Relaxed surfaces of KSc12Mg12B42 (P6/mmm)

Miller indices refer to the conventional cell with roughly a = 5.4 Å, c = 31.4 Å. A slab's termination, or an adsorbate's site, needn't be the most stable one. Unless it was free, the lattice is the bulk crystal's, which may come from another functional.

A (20-25) slab (210 B, 5 K, 60 Mg and 60 Sc atoms), relaxed in r2SCAN+rVV10 with the first 128 atoms held:
335
Lattice="5.403 0 0 2.7015 66.8978 0 0 0 26.4234" pbc="T T F"
Mg 2.701 8.689 11.203
Sc 5.403 31.024 11.216
Sc 2.701 53.236 11.183
B 0.897 17.901 11.312
B 4.506 17.901 11.312
B 1.799 40.268 11.34
B 3.604 40.268 11.34
B 4.502 62.534 11.325
B 6.303 62.534 11.325
Sc 2.701 27.146 11.433
Mg 5.403 49.481 11.446
Sc 5.403 4.937 11.467
B 4.503 36.487 11.59
B 6.303 36.487 11.59
B 3.602 58.72 11.566
B 7.204 58.72 11.566
Mg 2.701 1.109 11.703
Mg 5.403 23.34 11.677
K 2.701 45.673 11.69
B 1.801 32.627 11.814
B 3.602 32.627 11.814
B 4.503 54.86 11.789
B 6.303 54.86 11.789
Sc 2.701 19.512 11.913
Mg 5.403 41.865 11.933
Sc 2.701 64.201 11.947
B 3.604 51.079 12.04
B 7.202 51.079 12.04
B 1.804 6.547 12.068
B 3.599 6.547 12.068
B 4.502 28.812 12.055
B 6.303 28.812 12.055
Mg 5.403 15.759 12.177
Sc 2.701 38.11 12.196
Sc 5.403 60.322 12.164
B 0.9 2.765 12.321
B 4.503 2.765 12.321
B 1.801 24.998 12.296
B 3.602 24.998 12.296
Mg 5.403 34.285 12.433
Mg 2.701 56.516 12.408
B 0.901 21.138 12.52
B 4.502 21.138 12.52
B 4.503 65.803 12.545
B 6.303 65.803 12.545
Mg 5.403 8.077 12.639
Sc 5.403 52.691 12.645
Sc 2.701 30.479 12.677
B 1.799 17.355 12.776
B 3.604 17.355 12.776
B 4.501 39.724 12.796
B 6.305 39.724 12.796
B 3.602 61.989 12.786
B 7.204 61.989 12.786
Sc 2.701 4.389 12.927
Sc 5.403 26.6 12.894
Mg 2.701 49.003 12.933
B 4.503 58.174 13.027
B 6.303 58.174 13.027
Mg 2.701 22.794 13.138
B 1.801 35.941 13.051
B 3.602 35.941 13.051
Mg 5.403 0.564 13.164
B 4.503 32.081 13.275
B 6.303 32.081 13.275
B 3.602 54.314 13.251
B 7.204 54.314 13.251
Sc 5.403 18.969 13.375
Mg 2.701 41.32 13.394
Sc 5.403 63.655 13.408
B 0.902 6.001 13.532
B 4.501 6.001 13.532
B 1.801 28.267 13.516
B 3.602 28.267 13.516
B 4.506 50.532 13.504
B 6.3 50.532 13.504
Mg 2.701 15.214 13.638
Sc 2.701 59.776 13.625
Sc 5.403 37.568 13.659
B 1.801 2.219 13.782
B 3.602 2.219 13.782
B 4.502 24.453 13.757
B 6.304 24.453 13.757
K 5.403 11.406 13.882
Mg 2.701 33.74 13.895
Mg 5.403 55.97 13.869
B 1.801 20.593 13.981
B 3.602 20.593 13.981
B 3.602 65.257 14.006
B 7.204 65.257 14.006
Mg 2.701 7.598 14.125
Sc 5.403 29.934 14.139
Sc 2.701 52.142 14.105
B 0.902 16.811 14.232
B 4.501 16.811 14.232
B 4.502 61.443 14.247
B 6.303 61.443 14.247
B 1.804 39.178 14.26
B 3.599 39.178 14.26
Sc 5.403 3.843 14.388
Sc 2.701 26.055 14.355
Mg 5.403 48.39 14.369
B 4.503 35.396 14.512
B 6.303 35.396 14.512
B 3.602 57.629 14.488
B 7.204 57.629 14.488
Mg 2.701 0.018 14.625
Mg 5.403 22.249 14.599
B 1.801 31.536 14.737
B 3.602 31.536 14.737
B 4.502 53.769 14.712
B 6.304 53.769 14.712
Sc 2.701 18.424 14.836
Mg 5.403 40.707 14.831
Sc 2.701 63.11 14.869
B 1.799 5.457 14.988
B 3.604 5.457 14.988
B 4.502 27.721 14.978
B 6.303 27.721 14.978
B 3.604 49.986 14.967
B 7.202 49.986 14.967
Mg 5.403 14.736 15.125
Sc 2.701 37.019 15.119
Sc 5.403 59.231 15.086
B 0.901 1.674 15.243
B 4.502 1.674 15.243
B 1.801 23.907 15.219
B 3.602 23.907 15.219
Mg 2.701 17.617 7.705
Sc 5.403 39.663 7.809
Sc 2.701 61.889 7.79
Mg 2.701 9.413 8.063
B 4.628 26.511 8.136
B 6.178 26.511 8.136
Mg 2.701 36.009 8.145
Mg 5.403 58.233 8.126
B 1.928 4.264 8.167
B 3.475 4.264 8.167
Sc 5.403 32.119 8.301
Mg 5.403 51.218 8.294
Sc 2.701 54.404 8.274
B 0.77 0.49 8.449
B 4.633 0.49 8.449
Sc 5.403 5.944 8.437
B 1.932 22.73 8.434
B 3.471 22.73 8.434
Sc 2.701 28.302 8.424
B 0.799 18.742 8.486
B 4.604 18.742 8.486
B 1.893 41.215 8.483
B 3.51 41.215 8.483
B 4.606 63.442 8.506
B 6.2 63.442 8.506
Mg 5.403 42.641 8.582
Mg 2.701 2.114 8.708
Mg 5.403 24.36 8.695
B 3.532 59.764 8.742
B 7.274 59.764 8.742
Sc 2.701 20.5 8.838
B 4.572 37.516 8.769
B 6.234 37.516 8.769
Sc 2.701 65.157 8.848
B 1.903 33.711 9.018
B 3.5 33.711 9.018
B 4.599 55.959 8.989
B 6.207 55.959 8.989
B 4.555 29.997 9.216
B 6.251 29.997 9.216
Sc 2.701 39.046 9.213
B 3.551 52.263 9.177
B 7.255 52.263 9.177
Sc 5.403 61.276 9.187
B 1.868 7.643 9.27
B 3.535 7.643 9.27
Mg 5.403 9.076 9.324
Mg 5.403 16.697 9.284
B 0.884 3.885 9.406
B 4.519 3.885 9.406
B 1.811 26.166 9.367
B 3.592 26.166 9.367
Mg 2.701 57.579 9.43
Mg 5.403 35.335 9.47
B 4.519 22.227 9.579
B 6.287 22.227 9.579
B 4.513 66.888 9.595
B 6.293 66.888 9.595
K 2.701 12.835 9.746
Sc 2.701 31.497 9.697
Sc 5.403 53.761 9.683
B 4.516 40.702 9.833
B 6.29 40.702 9.833
B 3.587 63.034 9.838
B 7.219 63.034 9.838
B 1.816 18.445 9.859
B 3.587 18.445 9.859
Mg 2.701 50.148 9.917
Sc 5.403 27.818 9.999
Sc 2.701 5.511 10.062
B 4.504 59.238 10.136
B 6.302 59.238 10.136
B 1.805 37.001 10.163
B 3.598 37.001 10.163
Mg 5.403 1.713 10.296
Mg 2.701 23.962 10.273
B 4.516 33.15 10.339
B 6.29 33.15 10.339
B 3.59 55.376 10.321
B 7.216 55.376 10.321
Sc 5.403 20.054 10.425
Mg 2.701 42.334 10.37
Sc 5.403 64.726 10.447
B 0.881 7.053 10.571
B 4.522 7.053 10.571
B 1.807 29.358 10.576
B 3.596 29.358 10.576
B 4.504 51.638 10.575
B 6.302 51.638 10.575
Mg 2.701 16.347 10.713
Sc 2.701 60.884 10.733
B 4.516 25.557 10.833
B 6.29 25.557 10.833
Sc 5.403 38.632 10.773
B 1.811 3.303 10.869
B 3.592 3.303 10.869
B 1.813 21.662 11.047
B 3.59 21.662 11.047
Mg 2.701 34.833 11.029
Mg 5.403 57.07 11.002
B 3.59 66.333 11.068
B 7.216 66.333 11.068
Mg 5.403 33.178 15.282
Mg 2.701 55.403 15.254
B 0.884 20.066 15.444
B 4.519 20.066 15.444
Sc 5.403 51.605 15.517
B 4.515 64.722 15.46
B 6.291 64.722 15.46
Mg 5.403 7.076 15.611
Sc 2.701 29.363 15.567
B 1.82 16.265 15.706
B 3.583 16.265 15.706
B 4.507 38.629 15.715
B 6.299 38.629 15.715
K 5.403 44.255 15.661
B 3.588 60.889 15.709
B 7.218 60.889 15.709
Sc 2.701 3.305 15.868
Sc 5.403 25.525 15.854
Mg 2.701 47.834 15.905
Mg 2.701 21.661 16
B 1.822 34.859 15.995
B 3.581 34.859 15.995
B 4.523 57.077 15.965
B 6.283 57.077 15.965
Mg 2.701 66.312 16.024
B 3.603 53.228 16.134
B 7.203 53.228 16.134
Sc 5.403 17.824 16.211
B 4.502 31.006 16.161
B 6.304 31.006 16.161
Mg 2.701 40.184 16.334
Sc 5.403 62.459 16.315
B 0.884 4.927 16.442
B 4.519 4.927 16.442
B 1.816 27.219 16.464
B 3.587 27.219 16.464
B 4.515 49.529 16.457
B 6.291 49.529 16.457
Sc 2.701 58.66 16.516
Mg 2.701 14.118 16.592
Sc 5.403 36.444 16.554
B 1.813 1.141 16.722
B 3.59 1.141 16.722
B 4.515 23.363 16.703
B 6.291 23.363 16.703
Mg 5.403 54.893 16.827
B 1.812 19.509 16.885
B 3.591 19.509 16.885
Mg 2.701 32.669 16.853
B 3.595 64.143 16.915
B 7.211 64.143 16.915
Mg 2.701 6.615 17.006
Sc 5.403 28.978 17.11
Sc 2.701 51.194 17.081
B 0.883 15.725 17.179
B 4.52 15.725 17.179
B 1.822 38.055 17.205
B 3.581 38.055 17.205
B 3.502 56.465 17.241
B 7.304 56.465 17.241
B 4.517 60.284 17.185
B 6.289 60.284 17.185
B 4.605 34.25 17.271
B 6.201 34.25 17.271
K 2.701 10.3 17.424
Sc 2.701 25.091 17.444
Sc 5.403 2.866 17.475
B 4.572 52.703 17.529
B 6.234 52.703 17.529
Mg 5.403 21.239 17.606
B 1.871 30.484 17.557
B 3.532 30.484 17.557
Mg 5.403 65.938 17.604
Mg 5.403 39.717 17.748
Mg 5.403 47.598 17.743
B 1.901 4.597 17.815
B 3.502 4.597 17.815
Sc 2.701 17.524 17.839
B 4.606 26.812 17.794
B 6.2 26.812 17.794
B 3.507 49.014 17.793
B 7.299 49.014 17.793
B 0.769 0.643 17.87
B 4.634 0.643 17.87
B 1.932 22.87 17.854
B 3.471 22.87 17.854
Sc 2.701 62.092 17.925
B 0.775 19.067 18.14
B 4.628 19.067 18.14
Sc 2.701 35.923 18.091
Sc 5.403 58.109 18.061
B 4.633 63.81 18.144
B 6.173 63.81 18.144
Mg 5.403 32.006 18.176
Mg 2.701 54.218 18.152
B 1.924 15.345 18.424
B 3.479 15.345 18.424
B 3.471 59.877 18.404
B 7.335 59.877 18.404
Sc 2.701 28.363 18.515
B 4.632 37.68 18.458
B 6.174 37.68 18.458
Sc 5.403 50.572 18.493
Mg 5.403 5.719 18.614
Mg 5.403 16.773 19.135
